Relaxed structures: I4/mmm In(101) on Ccce AuSn4(001)

4 cells of In(101) on 1 of AuSn4(001), with [010] along [100]; the film is strained by +2.4% and −1.2% in the plane and −0.7% along its normal. The learned potential PET-MAD placed the film on the substrate, for up to three pairs of terminations. DFT then relaxed up to 6 Å on each side of the interface, with the rest of the substrate held and the rest of the film rigid, and the same atoms of each slab alone.

The interface (Au4In20Sn16), relaxed in r2SCAN+rVV10:
40
Lattice="6.5326 0 0 3.2663 5.9015 0 0 0 38.4" pbc="T T F"
Sn 5.284 1.385 6.908
Sn 4.532 4.513 6.917
Au 3.271 0.008 8.13
Sn 1.023 1.556 8.825
Sn 8.782 4.354 8.823
Sn 4.442 1.577 10.092
Sn 5.359 4.329 10.084
Au 0 0.001 11.108
Sn 2.198 1.545 12.176
Sn 7.601 4.356 12.176
Sn 5.464 1.545 13.272
Sn 4.335 4.356 13.272
Au 3.27 0.006 14.393
Sn 1.109 1.588 15.348
Sn 8.705 4.336 15.351
Sn 4.357 1.54 16.599
Sn 5.433 4.354 16.566
Au 0.018 0.016 17.438
Sn 7.692 4.386 18.507
Sn 2.118 1.531 18.581
In 3.247 5.756 20.355
In 4.165 2.884 20.805
In 6.421 5.745 20.937
In 7.245 2.709 21.195
In 2.474 3.801 23.494
In 0.849 0.724 23.558
In 4.196 0.968 23.554
In 5.732 3.895 23.642
In 2.555 1.976 26.236
In 5.821 1.976 26.236
In 4.188 4.927 26.236
In 7.454 4.927 26.236
In 2.555 0.035 28.844
In 5.821 0.035 28.844
In 4.188 2.986 28.844
In 7.455 2.986 28.844
In 0.922 1.059 31.539
In 4.188 1.059 31.539
In 2.555 4.01 31.539
In 5.821 4.01 31.539

The strained slab of I4/mmm In(101) alone (In20), relaxed in r2SCAN+rVV10:
20
Lattice="6.5326 0 0 3.2663 5.9015 0 0 0 24" pbc="T T F"
In 4.119 2.771 6.701
In 7.381 2.771 6.698
In 5.754 5.727 6.696
In 9.02 5.716 6.698
In 0.838 0.908 9.355
In 4.111 0.907 9.356
In 2.462 3.851 9.356
In 5.73 3.867 9.356
In 2.466 1.92 11.986
In 5.732 1.92 11.986
In 4.099 4.87 11.986
In 7.366 4.87 11.986
In 4.1 2.929 14.594
In 7.366 2.929 14.594
In 5.733 5.88 14.594
In 8.999 5.88 14.594
In 0.833 1.002 17.289
In 4.1 1.002 17.289
In 2.466 3.953 17.289
In 5.733 3.953 17.289
